Relaxed surfaces of Hf6CO14 (P-1)

Miller indices refer to the conventional cell with roughly a = 5.1 Å, b = 5.2 Å, c = 18.2 Å, alpha = 96.6°, beta = 86.8°, gamma = 90.0°. A slab's termination, or an adsorbate's site, needn't be the most stable one. Unless it was free, the lattice is the bulk crystal's, which may come from another functional.

A (11-1) slab (6 C, 36 Hf and 84 O atoms), relaxed in r2SCAN:
126
Lattice="7.2983 0 0 1.7252 18.4179 0 0 0 26.5184" pbc="T T F"
O 6.29 16.136 7.627
O 5.903 13.685 8.142
O 2.366 15.547 8.09
Hf 4.464 15.206 8.223
O 1.285 12.94 8.344
Hf 7.709 14.731 8.429
O 3.709 1.229 8.609
O 5.642 7.029 8.646
O 4.219 17.212 8.553
O 2.353 8.435 8.684
O 6.49 0.461 8.903
O 1.683 5.935 8.943
Hf 6.249 17.892 8.879
Hf 7.512 7.408 9.05
Hf 3.704 6.623 9.208
O 5.462 10.815 9.308
Hf 2.327 17.383 9.277
O 4.229 4.762 9.382
O 7.194 9.398 9.355
O 3.69 12.929 9.49
C 2.859 9.219 9.619
C 6.623 10.477 9.679
O 7.802 16.425 9.721
O 1.515 3.027 9.791
O 2.527 10.4 9.772
Hf 5.599 12.875 10.027
Hf 1.916 12.449 10.109
O 4.92 15.068 10.089
Hf 7.009 2.109 10.239
O 1.265 0.562 10.418
Hf 3.104 1.79 10.39
O 3.744 8.602 10.364
O 7.243 11.362 10.423
O 7.499 13.979 10.374
O 6.829 4.226 10.615
O 5.041 2.428 10.738
Hf 1.478 4.851 10.828
O 5.721 18.184 10.765
O 7.628 6.938 10.876
O 2.75 16.529 11.136
Hf 4.894 4.492 11.244
O 3.336 6.232 11.177
O 3.006 3.622 11.747
O 2.371 14.054 11.687
Hf 8.087 15.585 11.704
O 5.101 13.202 11.997
Hf 4.239 15.214 11.991
O 7.306 1.802 12.186
O 8.048 17.646 12.226
O 2.226 11.536 12.327
O 6.185 15.815 12.295
O 5.963 8.86 12.444
Hf 2.71 18.311 12.435
O 2.805 1.087 12.547
O 5.45 6.194 12.546
Hf 3.869 7.787 12.559
O 0.865 5.266 12.812
Hf 6.096 17.919 12.785
Hf 7.433 7.249 12.874
O 3.548 9.841 12.934
O 2.02 7.696 13.083
C 3.112 10.985 13.081
O 4.162 16.988 13.224
O 5.315 3.639 13.294
C 6.365 9.642 13.438
O 7.457 12.931 13.435
O 5.929 10.787 13.585
Hf 2.044 13.378 13.644
Hf 3.381 2.708 13.734
O 8.612 15.362 13.706
O 4.947 1.122 13.971
Hf 5.608 12.841 13.959
O 4.027 14.433 13.973
Hf 6.767 2.316 14.084
O 3.514 11.767 14.074
O 3.292 4.812 14.223
O 7.251 9.091 14.191
O 0.446 0.408 14.332
O 1.429 2.981 14.293
Hf 5.238 5.413 14.528
O 4.375 7.426 14.521
Hf 1.39 5.043 14.814
O 7.106 6.573 14.831
O 6.471 17.006 14.771
O 6.141 14.395 15.341
Hf 4.583 16.135 15.274
O 6.727 4.099 15.382
O 1.848 13.69 15.643
Hf 7.999 15.776 15.691
O 3.756 2.443 15.754
O 4.436 18.199 15.78
O 2.648 16.401 15.903
Hf 4.648 0.42 16.128
O 6.487 1.648 16.1
O 1.978 6.648 16.145
O 2.234 9.265 16.096
O 5.733 12.025 16.154
Hf 0.743 0.1 16.28
O 4.557 5.559 16.429
Hf 7.561 8.178 16.409
Hf 3.878 7.752 16.491
O 6.95 10.228 16.746
O 7.961 17.6 16.727
O 1.675 4.203 16.797
C 2.854 10.15 16.84
C 6.618 11.408 16.899
O 5.787 7.698 17.028
O 5.248 15.865 17.136
Hf 7.15 3.244 17.242
O 4.015 9.812 17.21
O 2.283 11.229 17.163
Hf 5.773 14.004 17.311
Hf 1.965 13.22 17.468
O 1.262 1.748 17.616
Hf 3.228 2.735 17.639
O 7.794 14.692 17.575
O 7.124 12.193 17.835
O 4.042 0.981 17.91
O 3.835 13.599 17.872
O 5.258 3.416 17.965
Hf 1.768 5.896 18.089
O 0.894 7.687 18.175
Hf 5.013 5.422 18.295
O 7.111 5.081 18.429
O 3.574 6.943 18.376
O 3.187 4.491 18.892

A (-111) slab (6 C, 36 Hf and 84 O atoms), relaxed in r2SCAN with the first 46 atoms held:
126
Lattice="7.2916 0 0 2.617 19.0638 0 0 0 26.2933" pbc="T T F"
O 7.581 7.891 11.189
O 5.283 3.501 11.534
O 2.557 13.578 11.544
Hf 8.894 17.817 11.594
O 4.482 6.748 11.827
O 6.36 0.892 11.851
Hf 5.485 17.482 11.934
Hf 4.424 1.581 12.012
O 2.566 2.795 11.995
O 7.343 16.269 11.951
O 5.426 12.316 12.119
O 3.548 18.171 12.095
Hf 1.015 1.247 12.352
O 7.352 5.485 12.402
O 4.626 15.562 12.412
O 2.328 11.173 12.757
O 2.923 0.395 12.963
Hf 1.949 4.574 12.994
O 7.514 13.919 13.06
O 2.075 6.731 13.248
O 8.274 9.445 13.238
Hf 5.848 4.257 13.336
C 8.558 10.636 13.331
O 7.692 3.05 13.358
O 5.563 8.644 13.404
Hf 7.478 7.455 13.501
O 3.882 4.853 13.63
O 8.465 17.818 13.606
Hf 4.018 6.962 13.722
Hf 2.131 13.185 13.707
O 4.976 2.328 13.823
O 2.268 15.293 13.799
Hf 5.963 12.691 13.928
O 7.878 11.503 14.025
C 4.883 9.51 14.098
Hf 7.593 15.889 14.093
O 5.749 17.096 14.071
O 5.167 10.701 14.191
O 4.074 13.415 14.181
O 5.927 6.228 14.369
Hf 4.2 15.573 14.435
O 0.61 0.687 14.466
O 3.822 8.973 14.672
O 1.523 4.584 15.017
O 6.089 14.661 15.027
Hf 5.135 18.899 15.077
O 3.417 17.856 7.535
O 1.698 2.411 8.033
O 7.318 17.365 8.008
O 2.162 11.193 8.244
Hf 5.202 17.005 8.185
O 6.144 1.705 8.43
O 5.433 19.025 8.425
Hf 0.818 0.71 8.503
O 3.814 15.468 8.455
Hf 9.292 16.468 8.581
O 8.26 14.844 8.88
Hf 4.759 0.202 8.975
O 3.827 4.435 9.021
O 6.04 9.997 9.309
O 4.557 8.302 9.445
Hf 5.577 3.495 9.525
O 9.199 18.403 9.532
O 5.856 5.702 9.627
O 4.054 12.824 9.618
O 1.784 7.387 9.666
C 4.942 9.502 9.717
Hf 2.284 3.171 9.751
O 7.605 3.915 9.838
O 4.095 1.993 9.914
Hf 3.959 6.408 10.036
Hf 2.408 11.514 9.958
O 5.099 16.815 10.098
O 1.34 1.292 10.331
Hf 5.793 12.039 10.26
O 6.012 14.181 10.34
Hf 7.689 5.877 10.43
C 1.265 8.366 10.431
O 7.805 12.361 10.387
O 1.624 9.514 10.451
O 4.224 10.287 10.466
Hf 4.064 14.709 10.514
O 2.299 16.099 10.606
Hf 7.982 14.425 10.808
O 2.304 5.177 10.877
O 6.973 18.702 10.937
O 7.802 7.946 15.332
O 2.64 1.937 15.4
O 6.133 3.893 15.396
O 3.482 17.283 15.402
Hf 8.995 18.665 15.489
O 4.465 0.21 15.577
Hf 0.715 2.696 15.646
O 9.015 13.358 15.683
Hf 4.62 2.384 15.809
O 3.663 6.44 15.766
O 7.969 16.554 15.96
O 5.947 12.244 16.271
O 6.413 1.524 16.369
Hf 5.471 5.654 16.383
O 3.89 15.008 16.516
Hf 2.142 5.224 16.817
O 4.112 4.16 16.95
O 1.958 9.751 17.047
O 4.651 10.566 17.01
C 4.965 11.729 16.991
Hf 5.734 14.264 17.011
O 7.397 5.871 17.092
O 4.839 18.581 17.059
Hf 7.648 7.935 17.242
O 1.348 3.462 17.312
O 5.588 7.591 17.281
Hf 3.808 16.975 17.417
Hf 2.225 13.59 17.464
Hf 3.739 8.567 17.572
O 9.268 17.962 17.576
O 4.364 12.715 17.711
O 2.162 7.133 17.784
C 8.51 10.505 17.803
O 7.602 14.334 17.762
Hf 7.92 16.424 17.876
O 5.785 16.117 17.989
O 8.862 11.722 18.067
O 7.434 9.978 18.225
O 2.373 15.538 18.433
O 3.857 8.949 19.284

A (1-20) slab (10 C, 60 Hf and 140 O atoms), relaxed in r2SCAN with the first 84 atoms held:
210
Lattice="11.422 0 0 -0.2257 18.3372 0 0 0 27.6269" pbc="T T F"
O 4.155 14.588 11.541
Hf 1.956 1.934 11.552
O 5.22 5.582 11.632
Hf 6.206 14.67 11.568
O 0.027 5.72 11.731
O 2.271 10.888 11.661
Hf 9.513 6.634 11.853
O 10.505 15.299 11.854
O 5.603 3 12.016
O 7.505 6.571 11.988
O 3.298 17.144 12.123
O 2.445 7.038 12.212
O 8.016 11.013 12.182
O 0.305 3.199 12.325
C 10.689 9.033 12.35
O 9.634 17.961 12.329
Hf 0.54 12.146 12.372
Hf 7.603 17.78 12.42
O 11.099 10.175 12.543
Hf 2.438 15.193 12.536
O 5.915 0.466 12.595
O 0.711 0.65 12.721
Hf 3.963 4.26 12.779
O 6.724 9.278 12.772
Hf 10.22 1.673 12.895
Hf 5.861 7.307 12.943
O 8.189 1.492 12.986
C 7.134 10.42 12.965
O 6.096 16.254 12.99
O 9.807 8.44 13.134
O 3.956 12.415 13.103
O 3.103 2.309 13.192
O 10.318 12.882 13.327
O 0.798 16.453 13.3
O 7.318 4.154 13.461
Hf 8.31 12.819 13.462
O 6.374 13.733 13.584
Hf 0.194 4.783 13.747
O 4.13 8.565 13.654
O 1.181 13.871 13.684
O 2.246 4.865 13.774
Hf 4.444 17.519 13.763
Hf 6.469 2.213 13.864
O 9.732 5.861 13.943
O 8.667 14.867 13.853
Hf 10.719 14.949 13.88
O 4.539 5.999 14.043
O 6.783 11.167 13.972
Hf 2.603 6.913 14.165
O 3.595 15.578 14.165
O 10.115 3.279 14.327
O 0.595 6.85 14.3
O 7.81 17.423 14.435
O 6.957 7.317 14.524
O 1.106 11.292 14.493
O 4.817 3.478 14.637
O 2.724 18.24 14.641
C 3.779 9.312 14.662
Hf 5.052 12.425 14.684
Hf 0.693 18.059 14.732
Hf 6.95 15.472 14.848
O 10.427 0.745 14.906
O 4.189 10.454 14.855
O 5.223 0.929 15.032
Hf 8.475 4.539 15.09
O 11.236 9.557 15.084
Hf 3.31 1.952 15.207
O 1.279 1.771 15.297
Hf 10.373 7.586 15.254
C 0.224 10.699 15.277
O 10.608 16.533 15.302
O 2.897 8.719 15.445
O 8.468 12.694 15.415
O 7.615 2.588 15.504
O 3.408 13.161 15.639
O 5.31 16.732 15.611
O 0.408 4.433 15.773
Hf 1.4 13.098 15.774
O 10.886 14.012 15.896
O 8.642 8.844 15.966
O 5.693 14.15 15.995
Hf 4.707 5.062 16.059
O 6.758 5.144 16.086
Hf 8.957 17.798 16.075
O 9.061 8.721 7.347
O 5.834 16.099 7.381
O 0.371 17.795 7.395
O 2.193 2.696 7.704
O 10.064 10.695 7.73
O 8.264 0.143 8.05
C 9.143 9.87 7.951
Hf 9.899 17.511 8.005
O 1.156 12.941 8.058
Hf 4.996 14.463 8.182
Hf 1.053 1.188 8.341
O 6.229 12.844 8.27
O 10.508 1.184 8.387
O 8.596 15.898 8.38
O 3.148 15.872 8.697
Hf 7.843 7.704 8.761
O 8.204 10.077 8.849
Hf 10.838 12.441 8.788
O 9.614 3.637 8.903
O 4.441 4.507 8.901
O 5.828 8.372 8.903
Hf 6.829 16.954 8.86
Hf 2.461 4.167 9.084
O 8.907 13.058 9.07
O 6.902 6.01 9.188
O 3.576 13.367 9.201
Hf 8.765 1.882 9.32
Hf 1.799 14.396 9.298
O 11.08 14.455 9.309
O 0.767 5.293 9.393
O 2.948 6.537 9.46
O 5.081 17.894 9.638
Hf 4.909 6.218 9.657
Hf 7.247 12.055 9.718
O 5.929 15.183 9.676
O 10.279 17.027 9.839
O 0.993 2.685 9.868
O 3.469 10.636 9.877
O 7.032 2.916 9.978
O 9.164 7.427 10.02
O 1.507 0.152 10.132
C 5.653 8.993 10.082
Hf 9.282 14.954 10.138
Hf 3.134 17.412 10.127
O 1.912 9.091 10.303
O 6.044 10.145 10.272
Hf 10.853 3.992 10.383
O 7.565 0.43 10.51
O 3.695 1.218 10.579
Hf 1.387 7.042 10.634
C 2.532 10.151 10.583
O 11.147 11.921 10.605
Hf 5.757 1.38 10.683
O 1.586 15.998 10.759
O 9.925 2.046 10.921
O 5.115 8.201 10.955
O 5.776 12.658 10.96
O 7.711 16.22 10.973
O 2.868 3.865 11.099
Hf 3.775 12.47 11.096
O 9.108 4.692 11.34
O 1.845 13.469 11.257
O 8.043 13.618 11.324
Hf 7.112 4.484 11.423
O 11.083 8.253 11.391
Hf -0.057 17.217 11.49
O 11.265 11.47 16.247
Hf 3.781 15.236 16.174
Hf 11.012 2.476 16.291
O 2.862 6.109 16.294
O 9.065 6.277 16.38
O 1.797 15.036 16.424
Hf 7.128 7.234 16.53
O 8.045 15.718 16.468
O 5.119 7.052 16.655
O 5.799 11.537 16.669
O 3.196 3.508 16.781
O 0.894 17.773 16.757
O 9.315 3.754 16.901
Hf 9.579 12.626 16.943
Hf 5.195 18.319 16.926
O 7.429 0.115 16.967
O 3.616 0.958 17.027
O 11.228 7.806 17.01
C 8.382 9.561 17.049
O 9.616 1.25 17.274
O 4.873 9.579 17.342
O 9.006 10.623 17.338
Hf 0.002 15.848 17.345
Hf 1.47 4.721 17.384
Hf 7.883 2.251 17.497
C 5.276 10.717 17.535
O 1.831 12.18 17.541
O 3.85 16.805 17.641
O 0.788 2.877 17.806
O 5.248 4.222 17.792
O 7.449 9.079 17.759
Hf 3.593 7.566 17.881
O 9.695 16.872 17.903
O 7.953 13.215 18.046
Hf 5.94 13.464 17.974
O 5.883 1.63 18.158
O 10.213 14.295 18.248
O 11.179 5.298 18.321
Hf 8.451 15.3 18.329
Hf 2.238 17.897 18.286
Hf 9.063 5.335 18.356
O 7.278 6.32 18.425
O 3.992 13.665 18.501
Hf 4.117 2.497 18.634
O 1.968 6.544 18.593
O 5.128 11.34 18.728
Hf 0.044 7.262 18.84
O 2.731 9.56 18.819
O 6.506 15.145 18.814
Hf 3.084 11.928 18.867
O 1.127 16.358 18.877
O 7.787 3.802 19.005
O 4.616 6.658 19.242
Hf 5.88 5.067 19.362
O 3.044 1.018 19.487
O 9.708 6.838 19.554
C 1.782 9.788 19.703
O 0.86 8.974 19.937
O 4.731 3.612 20.152
O 1.858 10.956 20.277

A (1-10) slab (6 C, 36 Hf and 84 O atoms), relaxed in r2SCAN with the first 46 atoms held:
126
Lattice="7.2916 0 0 -0.9154 18.3157 0 0 0 25.8936" pbc="T T F"
O 3.882 4.449 11.143
O 2.075 6.366 11.125
O 5.426 12.064 11.079
O 0.61 0.2 11.172
Hf 0.186 7.029 11.512
O 2.328 10.82 11.488
Hf 4.018 6.502 11.635
O 5.563 8.214 11.642
O 0.983 9.032 11.631
Hf 1.602 17.563 11.61
O 0.051 15.976 11.666
C 1.266 10.183 11.949
Hf 5.485 17.171 11.88
O 4.626 15.195 11.984
O 5.927 5.658 12.13
O 3.548 17.817 12.169
O 2.601 1.3 12.269
O 0.223 13.458 12.308
O 1.523 3.921 12.454
C 4.883 8.933 12.489
Hf 0.665 1.945 12.558
Hf 4.547 1.553 12.828
O 6.098 3.14 12.772
O 5.167 10.084 12.807
O 0.586 10.902 12.796
Hf 2.131 12.614 12.803
O 3.822 8.296 12.95
Hf 5.963 12.088 12.926
O 6.455 0.6 13.266
O 4.074 12.75 13.313
O 2.268 14.667 13.295
O 0.723 7.053 13.359
O 1.173 17.182 13.585
O 3.592 5.704 13.684
Hf 0.302 15.196 13.696
O 5.749 16.385 13.904
Hf 4.2 14.82 13.972
Hf 5.482 4.696 14.091
O 3.933 3.131 14.159
Hf 2.088 4.321 14.367
O 6.089 13.812 14.38
O 1.217 2.334 14.478
O 1.667 12.464 14.704
O 4.142 0.601 14.797
O 0.122 4.85 14.768
O 5.607 6.766 14.751
O 6.391 5.842 7.163
O 1.196 8.277 7.461
O 4.314 0.061 7.618
O 2.557 5.575 8.015
O 4.575 8.154 7.967
O -0.007 17.811 8.005
Hf 4.599 5.83 8.094
Hf 0.706 6.301 8.13
O 3.792 15.828 8.077
Hf 5.185 17.445 8.101
O 5.562 10.141 8.364
O 0.872 15.211 8.401
Hf 1.982 16.824 8.393
C 4.551 9.321 8.47
C 0.856 8.823 8.57
O 6.335 1.105 8.655
O 4.982 3.794 8.698
O 3.943 12.574 8.694
Hf 4.309 1.798 8.93
O 0.998 10.022 8.873
O 2.389 2.68 9.073
O 3.515 9.757 9.116
Hf 5.849 12.074 9.242
O 0.591 12.466 9.298
Hf 0.974 1.166 9.362
O 0.293 7.941 9.399
Hf 2.418 11.578 9.498
O 5.946 14.159 9.576
O 2.835 0.206 9.663
O 0.209 5.261 9.863
O 5.026 6.298 9.854
O 5.088 16.83 9.924
Hf 4.084 14.789 10.044
Hf 0.636 14.468 10.242
O 2.291 16.03 10.297
O 0.319 2.77 10.546
Hf 1.953 4.237 10.558
Hf 5.829 4.019 10.737
O 2.528 13.419 10.651
O 4.91 2.028 10.76
O 5.736 11.232 15.033
C 4.675 10.406 15.237
O 3.535 10.912 15.209
O 3.513 16.33 15.233
Hf 0.209 6.934 15.433
Hf 3.76 7.368 15.388
O 4.903 9.187 15.391
Hf 5.111 17.981 15.389
O 1.982 8.617 15.552
O 0.718 15.524 15.598
Hf 1.737 17.624 15.662
O 2.081 6.015 15.798
O 3.898 13.893 15.798
O -0.197 18.192 15.853
O 6.159 1.667 16.032
O 4.861 4.491 15.98
O 2.361 3.54 16.272
Hf 4.268 2.424 16.387
C 1.227 9.289 16.406
Hf 5.676 12.894 16.449
Hf 0.913 1.93 16.489
O 0.098 8.736 16.627
Hf 2.456 12.277 16.552
O 2.745 1.047 16.849
O 1.584 10.369 16.953
O 0.362 12.958 17
O 4.351 6.99 17.115
Hf 3.809 15.544 17.161
O 4.741 17.314 17.186
O -0.241 5.92 17.36
O 4.322 11.984 17.443
Hf 0.618 14.933 17.447
O 5.792 14.741 17.518
O 1.976 16.554 17.475
Hf 1.529 4.855 17.626
Hf 4.999 5.188 17.829
O 2.42 14.069 17.851
O 0.591 3.163 18.012
O 4.774 3.188 18.079
O 3.116 5.26 18.635

A (21-1) slab (10 C, 60 Hf and 140 O atoms), relaxed in r2SCAN:
210
Lattice="11.6456 0 0 2.5121 18.3272 0 0 0 27.0702" pbc="T T F"
O 6.213 1.863 7.052
O 4.721 9.171 7.093
O 6.539 4.782 7.297
O 3.423 12.463 7.552
O 9.212 1.836 7.74
O 6.759 11.528 7.691
Hf 7.58 3.159 7.887
Hf 4.806 11.195 7.871
O 9.336 4.357 8.226
C 4.531 8.602 8.227
O 3.666 15.258 8.178
O 3.938 4.171 8.261
Hf 5.654 0.771 8.524
O 4.627 7.389 8.48
Hf 5.419 5.345 8.745
O 9.42 17.489 8.68
O 4.172 18.085 8.689
Hf 8.155 10.672 8.825
Hf 10.688 2.871 8.864
O 7.611 8.746 8.948
O 10.055 10.953 8.881
O 6.736 15.048 8.893
Hf 8.832 0.171 9.082
Hf 5.071 16.342 9.071
O 4.244 9.523 9.174
Hf 3.234 13.695 9.239
O 12.13 16.703 9.183
O 6.882 17.6 9.298
O 10.733 0.918 9.438
O 7.191 1.677 9.43
O 1.051 2.614 9.385
C 8.042 7.609 9.405
O 7.223 6.64 9.594
O 7.076 4.129 9.713
O 9.261 7.395 9.663
O 4.736 12.147 9.688
Hf 2.894 3.539 9.828
Hf 8.373 16.028 9.832
O 4.526 1.867 9.915
O 2.081 5.323 9.862
O 12.913 9.623 9.938
O 11.109 13.324 9.926
Hf 11.646 11.456 10.037
Hf 9.02 5.223 10.077
O 11.022 5.222 10.166
O 2.038 12.153 10.227
Hf 6.432 13.425 10.249
Hf 0.856 0.523 10.283
O 7.373 11.456 10.397
O 8.375 13.963 10.376
O 4.713 14.635 10.415
O 9.624 3.114 10.468
O 4.772 4.458 10.614
C 12.106 8.898 10.676
O 12.23 7.679 10.827
O 2.097 14.771 10.88
O 10.093 15.735 10.917
Hf 3.456 10.543 10.978
O 4.783 17.17 10.974
Hf 6.16 2.767 11.069
Hf 12.09 16.259 11.085
O 11.216 18.286 11.06
O 11.133 9.595 11.217
Hf 4.034 0.126 11.31
Hf 0.885 5.643 11.335
O 2.395 1.441 11.406
O 7.429 16.445 11.526
O 13.935 17.366 11.536
O 5.993 0.661 11.607
Hf 10.009 13.708 11.574
O 4.664 7.164 11.734
O 3.013 8.685 11.729
C 3.471 7.529 11.942
O 5.131 10.595 11.903
O 2.464 4.021 12.011
O 11.396 11.979 12.004
O 8.957 5.004 12.125
Hf 3.717 15.735 12.077
O 11.381 1.606 12.195
O 7.772 2.438 12.246
O 6.31 13.124 12.199
O 8.374 9.455 12.304
Hf 13.29 13.171 12.321
O 2.678 6.606 12.439
Hf 6.948 11.104 12.444
Hf 9.762 2.955 12.474
Hf 4.345 5.105 12.496
O 11.709 14.567 12.535
O 2.466 11.201 12.558
O 5.044 3.037 12.749
O 11.66 4.122 12.708
O 8.948 12.094 12.675
O 3.579 13.726 12.728
Hf 7.647 0.355 12.79
O 6.314 5.344 12.777
Hf 1.492 2.472 13.047
C 7.689 8.686 13.135
O 7.933 7.48 13.246
O 5.371 15.513 13.235
O 11.67 17.076 13.18
O 11.562 6.644 13.314
Hf 10.427 10.499 13.262
O 8.95 14.691 13.293
O 6.488 18.073 13.301
Hf 13.512 18.212 13.484
Hf 7.316 16.074 13.586
O 1.3 0.446 13.835
O 9.365 1.268 13.777
Hf 7.888 5.46 13.809
O 10.383 8.479 13.824
O 6.754 9.315 13.756
O 2.695 16.213 13.769
C 10.626 7.273 13.935
O 9.158 17.21 13.89
Hf 5.178 13.487 14.024
O 3.091 2.233 14.343
O 12.002 10.615 14.293
O 13.272 12.922 14.321
Hf 10.669 15.604 14.28
O 9.367 3.865 14.395
O 6.656 11.837 14.362
O 6.607 1.392 14.535
O 4.204 4.758 14.513
Hf 11.368 4.855 14.627
O 3.992 9.353 14.631
Hf 2.325 10.854 14.574
Hf 8.554 13.004 14.596
Hf 5.025 2.788 14.749
O 9.941 6.504 14.766
O 10.543 13.521 14.824
O 12.006 2.835 14.871
O 9.359 10.955 14.945
O 6.935 14.353 14.875
Hf 2.953 0.224 14.993
O 6.92 3.98 15.067
C 3.199 8.43 15.129
O 4.206 11.938 15.06
O 1.54 5.365 15.168
O 3.657 7.274 15.341
O 2.006 8.795 15.336
Hf 8.307 2.251 15.496
O 12.323 15.298 15.463
O 6.893 16.92 15.534
O 13.399 17.841 15.544
Hf 5.785 10.316 15.735
O 4.275 14.518 15.664
Hf 2.636 15.833 15.76
O 7.183 6.364 15.853
Hf 12.156 13.192 16.001
O 9.612 16.001 16.01
Hf 8.737 18.028 15.985
Hf 3.214 5.416 16.092
O 4.399 17.116 16.096
O 8.223 0.224 16.153
O 4.573 1.188 16.19
O 6.086 8.28 16.243
C 6.209 7.061 16.394
O 1.898 11.501 16.456
O 8.692 12.845 16.602
O 1.957 1.324 16.655
O 9.94 1.996 16.694
O 10.942 4.503 16.673
Hf 11.884 2.535 16.821
O 4.632 3.807 16.843
Hf 5.814 15.436 16.787
O 7.294 10.737 16.904
Hf 6.67 4.503 17.033
Hf 9.296 10.736 16.993
O 7.207 2.635 17.144
O 5.403 6.336 17.132
O 4.589 10.636 17.208
Hf 3.776 12.42 17.243
O 2.144 14.092 17.155
Hf 12.455 18.258 17.239
O 1.935 3.812 17.382
O 9.055 8.564 17.407
O 11.24 11.83 17.357
O 11.092 9.319 17.476
O 11.124 14.282 17.64
O 7.582 15.041 17.632
C 10.273 8.351 17.665
O 5.619 13.345 17.686
Hf 3.436 2.264 17.831
O 2.3 16.686 17.773
O 2.426 6.436 17.896
O 8.698 17.584 17.887
Hf 9.483 15.788 17.988
Hf 4.111 17.944 17.999
O 10.705 7.214 18.122
O 11.579 0.911 18.178
O 8.261 5.006 18.189
Hf 10.161 5.287 18.245
Hf 7.628 13.088 18.206
Hf 12.897 10.614 18.325
O 5.01 16.201 18.382
O 11.408 16.797 18.39
Hf 12.662 15.188 18.546
O 2.043 8.57 18.591
C 2.139 7.358 18.844
O 8.98 11.602 18.844
O 2.732 11.788 18.809
O 3.004 0.701 18.893
Hf 1.864 4.764 19.199
Hf 10.736 12.8 19.183
O 9.104 14.123 19.33
O 11.557 4.432 19.379
O 3.247 3.496 19.518
O 11.777 11.177 19.773
O 1.949 6.788 19.977
O 12.103 14.096 20.018

A (11-2) slab (6 C, 36 Hf and 84 O atoms), relaxed in r2SCAN with the first 48 atoms held:
126
Lattice="7.2983 0 0 -1.8106 19.3092 0 0 0 26.1751" pbc="T T F"
O 5.576 7.629 11.172
O 3.586 1.743 11.321
O -0.228 11.872 11.325
O 4.398 5.23 11.421
Hf 0.798 16.312 11.561
O 0.718 18.477 11.723
O 6.327 1.064 11.813
O 3.542 9.276 11.804
Hf 4.223 16.018 11.94
Hf 2.652 19.161 11.873
O 2.366 14.784 11.965
O 1.548 3.73 12.1
O -1.129 16.697 12.088
Hf -1.215 18.846 12.242
O 0.614 7.643 12.524
O 5.101 14.095 12.458
Hf 6.929 2.892 12.74
O -0.455 5.042 12.894
O 4.167 18.009 12.882
Hf 1.492 5.72 13.042
O 3.348 6.954 13.016
Hf 3.062 2.577 13.109
O 1.198 1.365 13.169
O 2.173 12.462 13.178
O 4.996 3.262 13.259
Hf 4.916 5.426 13.421
O 1.316 16.508 13.561
O 3.939 0.686 13.66
O 5.942 9.866 13.657
O 0.139 14.11 13.81
O 2.993 4.588 14.046
Hf 3.861 8.814 13.988
C 3.114 12.093 14
O 3.547 10.948 14.089
Hf 2.026 14.582 14.073
O 3.987 15.664 14.078
O 5.49 7.289 14.339
Hf 0.153 8.37 14.344
O 5.93 12.005 14.328
C -0.935 10.86 14.418
Hf 5.616 14.139 14.429
O -0.814 18.365 14.371
O 2.04 8.843 14.608
O 0.05 2.958 14.757
O 3.535 13.087 14.761
O 0.863 6.445 14.857
Hf 4.561 17.527 14.997
O 6.291 0.382 15.159
O -0.999 16.217 7.519
O 7.187 0.549 7.869
O 2.38 15.694 8.041
Hf 4.496 15.429 8.184
O 4.232 17.44 8.284
O 0.909 19.149 8.298
Hf -1.04 18.204 8.405
O 5.864 13.866 8.491
Hf 0.417 14.866 8.612
O 5.068 2.602 8.755
Hf 2.314 17.711 8.91
O 1.358 13.172 8.965
O 4.214 6.345 9.098
Hf 3.263 1.751 9.336
O 3.022 3.877 9.373
O -0.295 5.702 9.507
O 0.511 16.809 9.501
Hf 6.61 1.402 9.57
O 1.242 2.194 9.56
Hf 5.023 4.616 9.628
O 4.779 0.197 9.77
O 5.633 11.224 9.818
Hf 1.144 4.268 10.105
O 4.717 15.387 10.104
O 2.185 8.629 10.208
O -1.556 18.821 10.212
O 3.652 12.936 10.383
O -0.191 9.714 10.548
C -0.693 10.87 10.542
Hf 5.525 13.308 10.526
O 6.593 3.401 10.641
Hf 0.095 7.589 10.607
O 0.132 14.531 10.657
Hf 3.704 7.146 10.813
O 2.193 10.787 10.83
Hf 1.801 12.917 10.877
O 2.737 17.18 10.882
O 1.758 6.085 10.951
C 2.616 9.644 10.962
O 2.755 2.296 15.178
O 0.019 10.482 15.234
Hf 0.898 1.064 15.433
O -1.154 15.913 15.438
O 5.257 4.926 15.486
Hf 0.698 17.32 15.503
Hf 4.324 0.797 15.632
O 2.657 17.935 15.592
O 1.821 15.211 15.942
Hf 3.382 4.074 16.048
O 4.362 8.883 15.996
O 0.698 19.275 16.223
O -0.234 8.134 16.386
Hf 6.838 3.672 16.542
O 3.286 6.158 16.472
Hf 5.247 6.876 16.547
O 4.825 2.656 16.662
O 5.761 13.74 16.711
O 1.54 4.439 16.829
Hf 1.295 6.598 16.842
O 5.246 17.674 16.9
O 0.314 1.964 17.095
O 2.265 11.048 17.199
Hf 0.334 9.931 17.28
O -0.522 5.721 17.389
O -0.145 12.139 17.469
C -0.589 13.283 17.505
Hf 5.786 15.912 17.469
O 0.513 16.593 17.586
O 1.819 8.493 17.818
Hf 1.977 15.085 17.831
Hf 3.971 9.354 17.871
C 2.745 11.842 18.129
O 2.446 13.084 18.149
O 3.839 15.597 18.093
O 5.943 9.919 18.154
O 4.592 7.589 18.288
O -0.138 14.212 18.333
O 3.528 11.293 18.964
